Relaxed surfaces of Ca2AuSi3 (Fmmm)

Miller indices refer to the conventional cell with roughly a = 8.2 Å, b = 8.8 Å, c = 14.3 Å. A slab's termination, or an adsorbate's site, needn't be the most stable one. Unless it was free, the lattice is the bulk crystal's, which may come from another functional.

A (111) slab (4 Au, 8 Ca and 12 Si atoms), relaxed in r2SCAN:
24
Lattice="5.9869 0 0 -2.8188 7.721 0 0 0 24.2069" pbc="T T F"
Si 1.318 4.846 7.48
Au 2.922 1.059 7.869
Ca -0.096 2.204 8.048
Ca -1.498 5.956 8.021
Si 2.851 3.384 8.342
Si 1.568 6.967 8.282
Si 4.191 3.76 10.246
Si 2.809 7.542 10.213
Ca 1.258 4.848 10.706
Ca 2.637 0.961 10.785
Au -0.343 2.062 11.175
Si -1.794 5.904 11.171
Si 1.095 2.598 13.036
Au -0.356 6.44 13.031
Ca 2.651 7.541 13.422
Ca 4.03 3.654 13.501
Si 2.479 0.96 13.993
Si 1.097 4.742 13.961
Si 3.72 1.535 15.925
Si 2.437 5.118 15.865
Ca 0.799 2.546 16.186
Ca -0.603 6.299 16.159
Au 2.366 7.443 16.338
Si 3.97 3.657 16.726

A (111) slab (4 Au, 8 Ca and 12 Si atoms), relaxed in r2SCAN:
24
Lattice="5.9869 0 0 -2.8188 7.721 0 0 0 24.2394" pbc="T T F"
Si -0.273 2.039 7.676
Si -1.712 5.994 7.658
Ca 2.886 3.256 7.947
Ca 1.448 7.084 7.951
Si 1.28 0.465 8.388
Au -0.121 4.33 8.479
Au 2.85 1.045 10.225
Si 1.475 4.917 10.258
Ca -0.165 2.135 10.796
Ca -1.565 5.99 10.783
Si 2.78 3.259 11.231
Si 1.404 7.026 11.23
Si 4.233 3.789 13.01
Si 2.857 7.556 13.008
Ca 2.634 0.959 13.443
Ca 1.216 4.826 13.456
Au -0.381 2.049 14.015
Si -1.824 5.898 13.981
Au -0.228 6.485 15.76
Si 1.19 2.63 15.851
Ca 4.19 3.732 16.288
Ca 2.752 7.559 16.292
Si 2.742 1.056 16.563
Si 1.363 4.822 16.581

A (010) slab (6 Au, 12 Ca and 18 Si atoms), relaxed in r2SCAN:
36
Lattice="8.2194 0 0 -4.1131 7.1163 0 0 0 28.0856" pbc="T T F"
Ca 0 0 7.856
Ca 4.11 0 7.909
Si 1.988 1.194 9.685
Si 6.23 1.195 9.666
Si 0.001 2.362 9.744
Au 4.108 2.359 9.746
Au -0.001 4.757 9.746
Si 4.105 4.754 9.744
Si -2.124 5.922 9.666
Si 2.118 5.923 9.685
Ca 0 0 11.863
Ca 4.11 0 11.87
Ca -2.057 3.558 11.864
Ca 2.053 3.558 11.869
Si 2.05 1.225 14.043
Au 6.162 1.184 14.043
Si 0.037 2.388 14.043
Si 4.068 2.399 14.043
Si 0.039 4.717 14.043
Si 4.069 4.728 14.043
Au -2.056 5.932 14.043
Si 2.056 5.892 14.043
Ca 0 0 16.223
Ca 4.11 0 16.216
Ca -2.057 3.558 16.222
Ca 2.053 3.558 16.217
Si 0.001 2.362 18.342
Au 4.108 2.359 18.339
Au -0.001 4.757 18.339
Si 4.105 4.754 18.342
Si 1.988 1.194 18.401
Si 6.23 1.195 18.419
Si -2.124 5.922 18.419
Si 2.118 5.923 18.401
Ca 0 0 20.23
Ca 4.11 0 20.176

A (110) slab (8 Au, 16 Ca and 24 Si atoms), relaxed in r2SCAN:
48
Lattice="5.9869 0 0 0 14.2384 0 0 0 26.9735" pbc="T T F"
Si 5.712 12.103 7.49
Ca 2.958 10.875 7.634
Au 0.116 9.761 7.854
Si 1.522 8.152 8.947
Ca 4.256 0.084 8.997
Si 1.355 5.867 9.03
Si 1.245 13.118 8.982
Si 1.093 1.178 9.089
Ca 4.469 7.099 9.092
Ca 5.794 3.566 10.396
Au 2.732 2.34 10.51
Si 2.817 4.771 10.46
Si 2.785 9.442 10.482
Au 2.798 11.888 10.489
Ca 5.781 10.712 10.598
Si 4.204 5.939 11.947
Si 4.281 1.169 11.981
Ca 1.247 7.123 11.989
Si 4.177 8.282 11.989
Ca 1.239 14.22 12.023
Si 4.204 13.086 12.062
Si 5.629 2.317 13.472
Ca 2.648 3.546 13.458
Au 5.649 4.743 13.468
Au 5.626 9.495 13.505
Ca 2.64 10.692 13.515
Si 5.646 11.921 13.501
Si 1.084 1.152 14.912
Ca 4.049 0.019 14.95
Si 1.111 5.957 14.984
Ca 4.042 7.116 14.984
Si 1.084 8.299 15.027
Si 1.007 13.07 14.992
Ca 5.494 3.526 16.375
Au 2.49 2.351 16.484
Si 2.503 4.796 16.491
Si 2.471 9.468 16.514
Au 2.556 11.898 16.463
Ca 5.481 10.673 16.577
Ca 0.819 7.139 17.882
Si 3.933 8.371 17.944
Si 4.195 13.06 17.885
Si 4.043 1.121 17.992
Si 3.766 6.086 18.027
Ca 1.032 14.155 17.976
Au 5.172 4.478 19.12
Ca 2.33 3.364 19.339
Si 5.563 2.136 19.484
